Relaxed structures: FeTi on amorphous ZrO2

The learned potential PET-MAD made the oxide and the electrode by melting and quenching. DFT then relaxed the atoms toward forces of 0.1 eV/Å.

A periodic stack of oxide and electrode (Fe41O84Ti41Zr42), relaxed in r2SCAN:
208
Lattice="10.5 0 0 0 10.5 0 0 0 24.687" pbc="T T T"
O 8.707 0.896 0.123
Zr 3.485 2.615 0.063
Zr 3.764 9.516 0.058
O 6.931 7.201 0.198
Zr 1.189 5.969 0.449
Zr 9.982 2.529 1.035
Zr 9.698 9.535 0.985
O 0.457 0.673 1.174
O 3.304 0.652 1.215
Zr 6.831 0.992 1.18
O 5.355 2.617 1.272
O 0.601 4.213 1.273
O 0.151 7.669 1.41
O 4.926 8.338 1.353
O 8.056 2.858 1.653
Zr 6.667 4.396 1.787
O 5.032 5.842 1.799
O 7.825 9.533 1.764
O 2.823 3.066 2.027
O 2.183 6.027 2.348
Zr 6.871 7.771 2.278
O 2.522 8.85 2.376
Zr 1.845 0.254 2.632
O 7.73 5.96 2.585
Zr 3.844 7.255 2.797
O 5.913 0.831 3.036
O 0.21 2.459 3.148
Zr 4.373 2.457 3.268
Zr 1.437 4.162 3.34
Zr 0.921 7.587 3.406
O 0.198 9.567 3.383
O 5.796 3.906 3.607
O 0.041 5.743 3.659
O 5.51 7.633 3.844
O 8.556 0.677 4.128
O 2.969 1.028 4.053
O 8.048 8.076 4.15
O 3.069 3.877 4.496
O 8.343 4.106 4.54
O 2.674 7.278 4.517
Zr 8.789 6.146 4.66
Zr 6.655 0.653 4.937
Zr 9.519 2.471 4.883
O 5.114 2.038 5.275
Zr 9.579 9.67 5.265
O 10.478 7.727 5.388
O 0.587 3.772 5.54
O 5.202 9.804 5.506
Zr 6.423 3.924 5.619
O 6.859 5.97 5.655
Zr 6.378 8.007 5.759
O 10.432 0.894 5.89
Zr 3.587 0.459 6.005
O 7.608 2.187 6.006
O 2.074 9.58 6.049
O 7.672 9.713 6.205
Zr 2.514 7.651 6.546
Zr 2.642 3.95 6.647
O 4.707 4.503 6.743
O 2.403 1.962 6.797
O 4.604 7.466 6.769
O 1.362 5.958 7.071
Fe 8.045 6.221 7.272
Ti 10.275 4.419 7.371
Ti 10.083 7.25 7.406
Ti 0.515 1.361 7.69
Ti 7.735 2.277 7.959
Ti 5.364 5.944 8.041
Fe 2.147 9.886 8.069
Fe 5.263 3.287 8.233
Ti 8.002 9.195 8.16
Ti 4.34 8.694 8.5
Ti 3.193 1.57 8.766
Fe 10.199 9.566 8.884
Fe 7.47 4.526 8.985
Fe 1.202 3.586 9.142
Ti 1.663 5.874 9.178
Fe 8.753 0.773 9.282
Fe 9.506 5.405 9.26
Fe 7.801 7.074 9.346
Ti 6.052 0.509 9.572
Ti 4.047 3.993 9.848
Fe 3.946 6.411 9.815
Ti 9.697 2.78 9.902
Fe 9.991 7.632 9.871
Fe 5.931 8.41 9.935
Ti 1.782 8.685 9.978
Fe 1.38 0.866 10.187
Fe 6.656 2.943 10.233
Fe 3.743 10.142 10.202
Fe 7.885 9.38 10.681
Ti 6.145 5.837 10.791
Fe 2.039 3.322 11.128
Fe 0.47 5.106 11.181
Ti 10.164 10.397 11.475
Ti 4.31 1.626 11.571
Ti 8.625 4.556 11.599
Ti 4.139 8.033 11.572
Ti 7.744 1.53 11.758
Fe 5.694 10.129 11.829
Ti 8.734 7.463 11.892
Ti 3.196 5.361 12.066
Fe 10.17 2.557 12.167
Fe 6.077 3.539 12.233
Fe 6.466 7.802 12.232
Ti 0.98 7.192 12.392
Fe 2.071 1.757 12.634
Ti 2.44 9.965 12.579
Fe 7.677 9.692 12.986
Fe 7.168 5.563 13.105
Fe 3.895 3.197 13.383
Ti 0.907 4.278 13.496
Fe 9.51 6.022 13.759
Fe 3.329 7.462 13.756
Fe 8.73 1.065 14.038
Ti 6.098 1.46 14.015
Fe 5.325 6.628 14.017
Ti 9.946 9.118 13.984
Ti 0.537 1.146 14.095
Ti 8.477 3.283 14.114
Ti 5.006 9.246 14.097
Fe 3.679 0.973 14.343
Fe 5.696 4.313 14.299
Fe 3.453 5.148 14.574
Fe 1.491 6.57 14.617
Ti 7.58 7.609 14.563
Fe 1.79 9.032 14.981
Fe 1.977 2.827 15.101
Fe 7.47 9.988 15.233
Fe 10.354 4.87 15.777
Ti 10.205 7.288 15.796
Ti 4.192 2.746 16.008
Fe 6.514 3.324 16.005
Fe 9.974 10.426 15.956
Ti 2.196 0.626 16.209
Ti 8.076 5.028 16.311
Ti 5.117 5.656 16.338
Fe 6.002 7.937 16.255
Ti 2.129 4.917 16.435
Ti 3.359 7.919 16.357
Ti 10.496 2.726 16.604
Ti 5.544 10.373 16.612
Ti 7.882 1.44 16.767
O 5.859 1.883 17.217
Ti 8.303 9.141 17.183
O 10.099 7.603 17.819
Zr 0.736 9.369 17.932
O 3.593 2.938 17.972
O 2.208 0.409 18.151
O 8.227 5.428 18.249
O 5.28 5.375 18.317
Zr 10.383 5.681 18.311
O 2.729 8.227 18.387
O 1.884 5.159 18.511
Zr 6.736 7.011 18.473
O 5.026 10.182 18.486
O 0.172 3.054 18.561
Zr 5.446 3.295 18.84
O 7.942 1.752 18.852
Zr 3.566 6.277 19.093
O 7.744 8.789 19.268
Zr 2.093 2.992 19.403
Zr 6.761 0.202 19.468
Zr 8.636 3.553 19.515
O 10.223 9.8 19.58
Zr 3.375 10.018 19.592
O 5.149 7.485 19.74
O 3.8 4.244 20.137
O 5.54 1.755 20.299
O 6.814 4.076 20.32
O 9.901 5.121 20.275
O 2.626 1.295 20.575
Zr 9.217 9.186 21.105
O 5.176 9.854 21.087
O 2.971 6.605 21.168
O 2.39 9.276 21.22
O 9.238 2.852 21.306
O 1.513 3.687 21.289
O 7.738 0.21 21.463
Zr 5.586 7.921 21.627
O 10.421 7.712 21.859
O 7.543 7.898 21.864
Zr 3.126 4.661 22.099
O 10.346 0.225 22.183
Zr 5.455 1.107 22.286
Zr 10.193 4.583 22.269
Zr 1.849 0.636 22.418
Zr 6.504 4.227 22.44
O 8.198 5.281 22.415
O 5.184 5.851 22.4
Zr 1.826 7.774 22.467
O 4.542 3.057 22.66
Zr 8.861 1.487 22.77
O 6.979 2.304 23.001
O 1.442 5.638 22.967
O 3.765 0.611 23.256
O 4.671 8.246 23.343
Zr 8.415 7.058 23.582
O 1.834 2.194 23.743
O 9.79 3.096 23.75
O 1.879 9.476 23.75
O 9.214 8.853 23.931
O 9.883 5.869 24.169
O 3.405 4.68 24.319
O 5.827 0.174 24.423
O 6.311 4.718 24.475
Zr 4.848 6.376 24.505
O 2.808 7.232 24.571

A periodic stack of oxide and electrode (Fe41O84Ti41Zr42), relaxed in r2SCAN:
208
Lattice="10.5 0 0 0 10.5 0 0 0 24.9381" pbc="T T T"
Zr 6.85 0.807 0.195
O 8.328 6.946 0.159
Zr 1.744 3.227 0.445
O 7.819 9.523 0.41
Zr 6.802 5.485 0.555
O 3.108 6.697 0.834
Zr 9.014 2.975 0.896
O 2.434 1.415 1.245
Zr 1.814 8.354 1.183
O 0.114 4.461 1.253
O 5.016 1.241 1.453
O 3.534 9.454 1.544
O 0.052 1.996 1.62
Zr 9.13 8.568 1.632
O 0.082 6.939 1.734
O 7.628 1.796 1.815
O 0.448 9.61 1.868
O 3.157 3.848 1.98
O 8.158 4.588 2.078
O 5.598 5.234 2.213
Zr 3.564 5.83 2.72
Zr 3.635 2.029 2.798
O 8.138 7.394 2.937
O 8.856 10.177 2.899
Zr 10.085 5.479 3.092
Zr 0.252 0.685 3.164
O 2.353 7.753 3.169
O 6.027 9.81 3.381
O 2.337 0.212 3.518
Zr 4.023 9.374 3.485
O 1.523 5.142 3.597
O 4.771 7.45 3.645
Zr 6.817 4.493 3.752
Zr 7.438 0.893 3.888
O 6.108 2.639 3.954
O 9.285 1.783 4.274
O 1.812 2.434 4.271
Zr 6.848 8.102 4.336
O 4.051 4.628 4.49
O 10.316 6.847 4.579
O 4.246 1.091 4.7
O 8.847 4.584 4.729
O 6.536 6.102 4.807
Zr 1.489 7.939 4.988
O 0.48 9.78 4.994
O 7.744 9.842 5.244
Zr 2.202 4.148 5.314
O 3.1 9.246 5.556
Zr 2.265 0.758 5.686
O 2.686 6.42 5.817
Zr 4.832 6.094 6.039
O 8.213 7.547 6.04
O 7.265 1.743 6.059
Zr 5.238 2.324 6.117
O 5.577 8.158 6.108
Zr 9.246 2.762 6.151
O 5.896 4.242 6.309
Zr 9.355 9.278 6.319
Zr 9.512 5.985 6.409
O 0.334 1.449 6.481
O 0.469 4.337 6.474
O 3.092 2.597 6.577
O 0.465 7.648 6.855
Ti 4.19 9.077 7.269
O 8.592 4.431 7.603
Ti 6.938 7.885 7.613
Ti 2.236 6.565 7.778
Ti 7.199 0.865 7.977
Ti 6.615 4.498 8.149
Ti 10.352 0.842 8.24
Ti 0.777 4.117 8.546
Ti 3.169 2.313 8.608
Fe 5.105 6.744 8.612
Fe 4.315 0.286 8.703
Ti 0.473 8.445 8.715
Fe 8.968 2.817 8.791
Fe 8.565 9.244 8.905
Fe 5.83 2.519 9.135
Fe 3.239 8.104 9.258
Fe 6.122 9.29 9.318
Ti 3.996 5.098 9.417
Ti 9.08 5.664 9.4
Fe 1.989 10.46 9.379
Fe 1.21 6.26 9.79
Fe 7.338 7.117 9.858
Fe 8.13 0.72 10.145
Fe 6.273 5.164 10.435
Fe 10.187 10.118 10.462
Ti 0.26 2.055 10.578
Fe 9.609 7.807 10.647
Ti 5.76 0.457 10.808
Ti 7.867 3.169 10.85
Fe 1.512 8.523 10.812
Fe 3.122 1.603 10.927
Fe 10.238 4.306 10.913
Fe 3.711 9.724 10.944
Ti 2.147 4.035 11.112
Ti 5.29 7.71 11.088
Fe 2.887 6.504 11.3
Ti 4.945 3.044 11.353
Ti 7.807 9.143 11.72
Fe 1.614 0.077 11.824
Fe 4.387 5.157 12.039
Ti 7.933 6.007 12.042
Ti 0.204 6.515 12.162
Fe 9.464 1.121 12.302
Fe 6.752 4.039 12.795
Ti 2.78 8.345 12.794
Fe 5.716 9.326 12.915
Ti 10.382 9.543 13.021
Ti 7.169 1.409 13.085
Ti 3.932 0.713 13.212
Fe 3.082 3.206 13.222
Ti 9.512 3.635 13.306
Ti 1.245 1.734 13.499
Ti 2.009 5.266 13.561
Ti 5.305 6.489 13.819
Fe 7.792 7.474 13.894
Fe 7.979 9.83 14.221
Ti 5.082 3.379 14.292
Fe 9.632 5.576 14.609
Fe 1.941 10.101 14.63
Fe 7.407 5.058 14.658
Fe 3.947 9.023 14.678
Fe 5.704 0.608 14.914
Ti 9.266 1.304 14.962
Fe 2.175 7.226 14.965
Ti 10.105 7.773 15.001
Fe 1.003 3.404 15.126
Fe 6.14 8.711 15.129
Fe 7.375 2.724 15.158
Fe 3.269 1.992 15.362
Fe 3.366 4.757 15.42
Fe 10.123 9.75 15.72
Fe 5.692 5.099 15.909
Ti 0.982 5.516 16.15
Ti 7.365 7.187 16.235
Ti 4.325 7.299 16.266
Ti 1.332 1.08 16.45
Ti 8.9 3.877 16.394
Ti 7.313 10.101 16.542
Ti 4.196 10.279 16.591
Ti 1.884 8.733 16.67
Ti 5.458 2.267 16.867
Ti 2.684 3.623 17.281
O 7.651 8.487 17.84
O 3.799 8.474 17.886
Fe 3.018 1.397 17.965
O 1.212 4.999 18.004
Zr 9.747 8.571 18.223
O 8.941 3.869 18.483
O 1.382 8.219 18.647
O 6.02 2.749 18.681
Zr 2.834 6.423 18.754
O 3.542 4.482 18.908
Zr 5.81 8.632 19.11
O 9.68 6.686 19.448
O 9.517 10.097 19.402
Zr 2.557 9.799 19.475
Zr 10.482 4.8 19.62
Zr 4.216 2.827 19.811
O 2.564 1.419 19.914
Zr 7.448 3.453 19.89
O 4.456 6.967 19.876
O 7.02 7.225 20.195
O 4.335 9.626 20.347
O 6.772 10.04 20.293
O 1.665 5.868 20.368
O 5.883 4.342 20.937
O 8.139 2.097 21.142
O 8.784 4.678 21.085
Zr 8.631 10.481 21.134
O 5.306 1.867 21.32
O 0.591 3.581 21.281
Zr 8.764 6.802 21.296
O 1.527 9.845 21.311
Zr 5.581 6.316 21.411
O 3.148 3.392 21.682
Zr 1.733 1.518 21.846
O 9.405 8.665 21.914
O 10.215 1.047 21.998
Zr 5.346 10.465 21.985
Zr 2.11 5.15 22.225
O 2.471 7.227 22.517
O 5.243 8.134 22.461
Zr 9.486 2.962 22.579
O -0.001 6.413 22.555
O 7.297 6.591 22.683
Zr 0.913 8.458 22.694
O 3.309 0.638 22.776
O 4.207 5.52 22.849
O 7.261 10.089 22.793
Zr 4.879 3.254 23
O 0.792 2.496 23.685
O 5.533 1.443 23.763
Zr 6.984 8.303 23.88
Zr 3.928 7.561 23.975
O 9.073 4.371 24.127
O 8.383 1.884 24.218
O 1.555 5.05 24.169
O 2.507 9.101 24.233
O 3.458 2.849 24.323
O 6.238 4.101 24.288
O 5.266 9.6 24.401
O 0.202 8.128 24.591
Zr 10.265 5.987 24.669
Zr 3.744 0.52 24.845
O 5.699 7.054 24.935

A periodic stack of oxide and electrode (Fe41O84Ti41Zr42), relaxed in r2SCAN:
208
Lattice="10.5 0 0 0 10.5 0 0 0 24.5051" pbc="T T T"
O 3.218 2.369 0.042
Zr 7.827 2.31 0.117
O 9.665 3.569 0.169
Zr 4.448 4.292 0.151
O 6.057 5.561 0.328
O 2.027 8.288 0.366
O 3.006 5.598 0.728
O 8.967 0.783 0.803
O 10.03 9.073 0.776
O 1.21 0.845 0.867
O 6.425 0.342 0.96
O 3.722 0.05 1.393
O 8.505 6.034 1.367
O 1.493 3.432 1.714
O 7.526 3.398 1.752
Zr 6.453 6.961 1.783
O 4.982 8.353 1.791
O 7.744 8.588 1.841
O 0.508 5.99 1.916
Zr 2.913 1.895 2.148
Zr 9.743 7.572 2.218
Zr 10.346 0.284 2.347
O 4.277 3.774 2.251
Zr 9.67 4.211 2.265
Zr 2.8 8.7 2.254
Zr 5.604 10.129 2.792
Zr 2.416 5.111 2.865
O 9.94 2.233 3.014
O 0.762 8.861 2.978
Zr 6.126 2.93 3.148
O 2.865 7.015 3.2
O 4.657 1.438 3.254
O 1.64 0.809 3.411
O 7.118 1.158 3.499
O 6.391 6.497 3.619
O 8.547 4.657 3.759
O 3.815 9.578 3.887
O 0.696 4.466 3.957
O 9.179 7.437 4.21
O 2.718 2.701 4.372
O 9.706 10.482 4.437
O 6.473 9.354 4.471
Zr 0.596 2.49 4.704
O 3.245 5.227 4.847
O 5.931 3.559 4.94
Zr 7.851 0.259 5.149
Zr 3.041 0.534 5.128
Zr 9.77 5.504 5.2
Zr 6.89 7.487 5.321
O 0.895 6.847 5.431
Zr 10.451 8.691 5.565
Zr 2.955 7.17 5.77
O 2.04 9.211 5.818
O 9.64 3.446 5.864
Zr 3.979 3.692 5.883
O 5.048 7.125 5.979
O 1.317 1.248 6.157
O 7.793 5.8 6.156
O 8.325 8.989 6.187
O 4.357 1.531 6.324
O 7.582 1.668 6.519
Zr 7.396 3.756 6.595
O 2.416 3.529 7.137
O 5.38 4.48 7.244
Fe 0.396 6.398 7.301
Fe 9.82 4.049 7.683
Ti 2.284 9.408 7.841
Ti 5.058 6.552 7.871
Ti 1.562 1.99 8.022
Ti 8.457 6.058 8.07
Ti 4.756 0.872 8.199
Ti 8.339 9.107 8.162
Ti 8.161 1.591 8.443
Ti 1.943 4.958 8.373
Fe 2.866 7.168 8.411
Fe 4.696 9.098 9.004
Ti 5.502 3.88 9.109
Fe 6.802 7.739 9.07
Ti 0.249 7.785 9.065
Fe 8.011 3.85 9.302
Fe 10.339 2.825 9.428
Fe 2.822 0.67 9.492
Fe 6.719 10.245 9.6
Ti 0.13 0.044 9.698
Fe 10.315 5.281 9.711
Fe 6.405 1.914 10.135
Fe 3.528 5.154 10.082
Fe 2.304 8.872 10.146
Fe 6.37 5.803 10.22
Fe 3.875 2.351 10.394
Fe 8.925 1.357 10.642
Fe 1.605 6.509 10.559
Fe 8.719 9.134 10.584
Ti 4.371 7.301 10.663
Ti 1.745 3.47 10.934
Ti 8.643 6.544 10.851
Ti 4.48 10.235 11.104
Fe 6.571 8.347 11.31
Fe 6.952 3.994 11.522
Fe 0.254 8.322 11.45
Ti 9.424 3.911 11.59
Ti 1.671 0.063 11.895
Ti 4.606 4.243 11.867
Ti 7.166 0.089 12.095
Fe 5.471 1.925 12.158
Fe 0.278 2.035 12.312
Fe 2.818 8.356 12.302
Fe 9.745 10.404 12.324
Fe 10.487 6.018 12.405
Fe 8.014 2.2 12.537
Ti 2.59 5.962 12.564
Ti 6.314 6.195 12.771
Ti 3.006 2.106 13.152
Ti 8.601 8.127 13.171
Ti 5.614 8.771 13.475
Ti 0.73 4.252 13.739
Ti 0.899 8.112 13.678
Fe 4.973 0.769 13.841
Ti 6.152 3.258 13.986
Ti 8.542 5.231 14.042
Fe 3.087 10.028 13.954
Fe 3.15 4.133 14.139
Ti 9.259 2.239 14.341
Fe 4.665 5.675 14.313
Fe 3.616 7.682 14.335
Fe 8.78 10.231 14.373
Ti 0.807 0.176 14.507
Fe 6.951 0.92 14.797
Fe 1.302 2.299 14.982
Fe 10.099 6.47 15.156
Fe 6.599 5.246 15.39
Fe 7.521 7.942 15.455
Ti 2.123 6.015 15.625
Fe 5.036 9.622 15.601
Ti 9.715 8.709 16.101
Ti 2.53 8.846 16.061
Ti 5.351 7.415 16.243
Ti 3.132 1.249 16.314
Fe 5.491 1.672 16.341
Ti 4.503 3.936 16.285
Ti 10.194 4.376 16.338
Ti 7.43 3.126 16.468
Fe 1.944 3.778 16.498
Ti 7.274 10.1 16.647
Ti 10.261 1.489 16.684
Ti 8.004 6.231 16.941
O 2.2 7.16 17.225
O 2.579 10.09 17.685
O 4.411 1.411 17.98
O 10.361 8.513 17.998
O 4.808 4.4 18.125
Zr 4.685 9.782 18.079
O 4.799 7.593 18.159
O 7.633 3.488 18.34
O 9.914 4.775 18.4
Zr 3.573 5.966 18.409
O 0.432 1.448 18.502
Zr 0.556 6.612 18.451
O 6.695 9.705 18.701
Zr 1.058 3.421 18.815
Zr 5.74 2.731 18.918
Zr 0.92 9.989 18.911
O 7.395 6.493 18.951
Zr 8.389 8.543 18.994
O 1.908 5.272 19.629
O 1.991 8.057 19.649
Zr 8.484 4.58 19.947
O 9.785 7.033 20.131
O 9.486 10.093 20.053
O 4.383 5.781 20.323
O 4.115 10.234 20.255
O 6.601 1.435 20.402
O 6.557 4.251 20.508
O 4.322 2.885 20.579
Zr 6.202 6.626 20.632
O 1.891 2.835 20.732
O 9.375 2.975 20.72
O 1.577 10.407 20.772
O 7.505 8.495 20.978
Zr 6.035 10.022 21.205
Zr 3.045 1.222 21.259
Zr 3.046 4.561 21.334
O 4.957 8.158 21.26
Zr 2.845 8.508 21.334
Zr 9.44 1.079 21.481
O 7.942 6.001 21.713
Zr 6.092 2.848 21.996
Zr 9.352 7.738 22.011
O 4.868 1.154 22.258
O 2.84 6.577 22.28
O 0.959 8.229 22.483
O 7.821 1.28 22.701
O 4.638 4.286 22.665
O 9.427 9.728 22.839
O 0.498 1.37 22.863
O 2.91 10.207 22.963
O 7.554 3.819 23.144
O 1.794 4.343 23.131
O 10.121 6.197 23.322
O 6.125 9.7 23.256
O 7.955 7.65 23.71
Zr 1.628 6.489 23.841
Zr 0.894 9.872 23.783
Zr 8.209 5.555 23.863
Zr 4.771 0.527 24.188
Zr 1.084 2.825 24.229
O 5.74 2.46 24.268
Zr 7.933 9.579 24.462

A periodic stack of oxide and electrode (Fe41O84Ti41Zr42), relaxed in r2SCAN:
208
Lattice="10.5 0 0 0 10.5 0 0 0 24.8138" pbc="T T T"
Zr 7.424 8.793 0.022
O 8.27 0.125 0.066
O 8.864 2.777 0.087
Zr 7.824 5.436 0.095
Zr 6.841 1.771 0.181
Zr 4.327 5.794 0.365
O 2.328 6.138 0.547
O 4.192 7.832 0.956
O 8.434 7.332 1.079
O 0.7 3.755 1.153
O 0.105 1.08 1.264
O 0.198 8.997 1.257
O 2.86 10.24 1.461
O 3.634 4.207 1.577
O 5.359 1.474 1.67
O 0.222 6.42 1.694
O 6.361 9.139 1.764
O 8.29 4.504 1.925
O 5.897 6.025 1.93
Zr 9.553 2.712 2.14
O 7.768 1.695 2.202
Zr 1.697 5.181 2.342
Zr 1.192 10.499 2.525
Zr 4.119 2.606 2.754
Zr 5.061 7.769 2.817
Zr 9.696 7.798 2.772
Zr 6.649 0.203 3.122
O 2.419 1.584 3.328
Zr 7.116 5.182 3.4
O 3.413 6.624 3.386
O 8.385 9.462 3.412
O 0.071 3.931 3.599
O 10.346 1.307 3.779
O 5.481 3.89 3.788
O 8.586 6.514 3.92
O 0.42 9.116 3.977
O 5.204 9.384 4.01
O 2.71 4.021 4.09
O 0.808 6.436 4.137
O 5.144 1.427 4.31
O 5.854 6.551 4.642
Zr 1.214 2.555 4.746
O 7.927 3.996 4.903
Zr 4.072 5.343 4.916
O 7.577 0.942 4.974
Zr 9.302 10.296 5.059
Zr 9.917 5.332 5.163
Zr 6.397 2.687 5.444
O 2.598 9.748 5.362
Zr 1.657 7.865 5.473
Zr 4.489 10.427 5.764
O 0.602 3.954 6.157
O 4.917 4.001 6.283
O 2.97 6.363 6.305
O 10.407 1.062 6.427
Zr 6.902 7.511 6.422
O 8.479 8.965 6.448
O 8.678 6.199 6.569
O 5.245 8.756 6.596
Ti 1.65 0.14 6.912
O 5.446 1.478 6.946
Ti 9.846 7.772 7.333
Ti 3.586 2.004 7.872
Ti 0.593 3.022 7.88
Ti 4.325 7.724 8.033
Ti 5.109 4.73 8.063
Ti 2.054 5.724 8.085
Ti 8.27 5.248 8.241
Fe 1.328 8.712 8.222
Ti 9.423 0.718 8.316
Ti 6.448 1.868 8.717
Fe 6.361 6.654 8.681
Fe 1.661 0.959 9.137
Fe 10.453 4.745 9.336
Fe 8.652 2.691 9.366
Fe 2.383 3.405 9.453
Fe 10.487 6.931 9.456
Ti 3.296 9.843 9.485
Fe 6.527 4.15 9.693
Fe 3.919 5.853 9.672
Fe 2.225 7.453 9.858
Ti 8.315 7.879 9.919
Fe 4.317 1.375 10.046
Ti 0.288 9.742 10.24
Ti 6.296 9.935 10.338
Fe 4.684 8.081 10.406
Fe 8.443 0.496 10.475
Ti 0.013 2.423 10.659
Ti 4.379 3.674 10.825
Fe 6.684 2.103 10.984
Ti 8.662 4.851 10.975
Ti 1.673 5.159 10.962
Ti 6.136 6.189 11.059
Ti 2.333 1.242 11.362
Fe 2.314 8.633 11.687
Ti 0.1 7.431 11.781
Fe 8.511 8.847 11.921
Fe 8.692 2.455 12.16
Fe 6.49 4.213 12.404
Fe 6.093 8.293 12.369
Ti 4.187 9.813 12.381
Fe 4.837 1.902 12.499
Fe 2.352 3.473 12.459
Ti 3.753 6.62 12.466
Fe 7.224 0.262 12.552
Fe 10.441 4.897 12.57
Fe 8.139 6.625 12.596
Ti 9.76 0.009 12.922
Fe 1.592 9.962 13.23
Ti 0.331 2.638 13.58
Ti 4.394 4.064 13.749
Fe 1.857 5.53 13.725
Ti 8.502 4.428 13.819
Fe 6.105 6.301 13.763
Ti 2.987 1.529 13.855
Ti 6.811 2.241 13.858
Fe 5.557 10.405 14.102
Ti 7.479 8.682 14.258
Ti 10.014 7.112 14.39
Ti 2.3 7.899 14.351
Fe 4.872 8.164 14.519
Fe 0.894 0.931 15.088
Fe 6.33 4.332 15.239
Fe 8.102 6.306 15.222
Fe 2.348 3.557 15.269
Fe 10.47 4.829 15.251
Fe 3.894 5.923 15.332
Fe 3.364 10.075 15.292
Ti 8.582 0.734 15.446
Fe 4.886 1.923 15.375
Fe 8.67 8.632 16.085
Ti 0.348 9.518 16.146
Fe 8.315 3.905 16.221
Ti 5.943 6.717 16.17
Ti 1.649 5.87 16.306
Ti 5.899 10.114 16.296
Ti 0.122 2.739 16.442
Fe 3.499 8.209 16.383
Ti 2.921 1.399 16.631
Fe 6.947 1.93 16.608
Ti 4.458 3.95 16.646
Ti 9.236 5.92 17.189
O 5.718 6.819 18.069
O 0.76 9.551 18.127
O 0.698 6.273 18.182
O 0.868 2.466 18.281
O 3.26 7.978 18.349
O 6.241 9.569 18.282
Zr 8.116 0.037 18.418
O 3.115 0.966 18.506
O 7.2 1.854 18.545
Zr 7.296 3.86 18.557
O 5.04 4.077 18.611
Zr 0.506 4.302 19.027
Zr 4.095 6.102 19.05
O 8.212 5.808 19.088
Zr 4.321 9.782 19.109
Zr 1.269 7.972 19.229
Zr 1.107 0.724 19.361
Zr 7.046 7.561 19.388
O 8.658 8.77 19.459
Zr 3.828 2.634 19.618
O 2.58 4.553 19.569
O 9.656 0.832 19.752
O 9.195 3.536 19.764
O 2.446 9.644 20.227
O 4.835 1.009 20.429
O 5.522 6.141 20.528
O 2.79 6.988 20.597
O 2.051 1.962 20.742
O 5.404 8.779 20.669
O 7.454 0.12 20.841
O 7.037 3.577 20.868
O 0.327 5.273 20.905
O 0.38 8.494 21.029
Zr 8.498 1.917 21.194
Zr 8.672 5.069 21.234
O 7.928 7.135 21.31
O 3.983 3.558 21.463
Zr 8.93 9.108 21.571
Zr 2.268 5.254 21.705
Zr 5.759 0.024 22.108
Zr 2.411 8.608 22.072
O 9.404 3.379 22.316
Zr 5.874 7.088 22.336
O 9.547 0.4 22.415
Zr 5.743 3.695 22.632
Zr 2.805 2.022 22.696
O 3.468 10.492 22.709
O 6.913 1.786 22.781
O 7.262 5.21 22.795
O 7.014 8.938 22.752
O 1.617 6.779 22.886
O 4.185 8.102 23.045
O 1.887 3.911 23.121
O 4.516 5.44 23.155
O 4.538 2.307 23.634
O 1.065 1.572 23.702
O 9.505 8.523 23.65
O 1.627 9.137 23.929
Zr 0.073 3.485 24.027
O 9.757 5.532 24.076
O 5.653 10.365 24.29
Zr 10.315 10.47 24.314
O 6.392 6.928 24.371
Zr 0.518 7.227 24.611
O 6.349 3.856 24.749
Zr 3.799 9.548 24.703
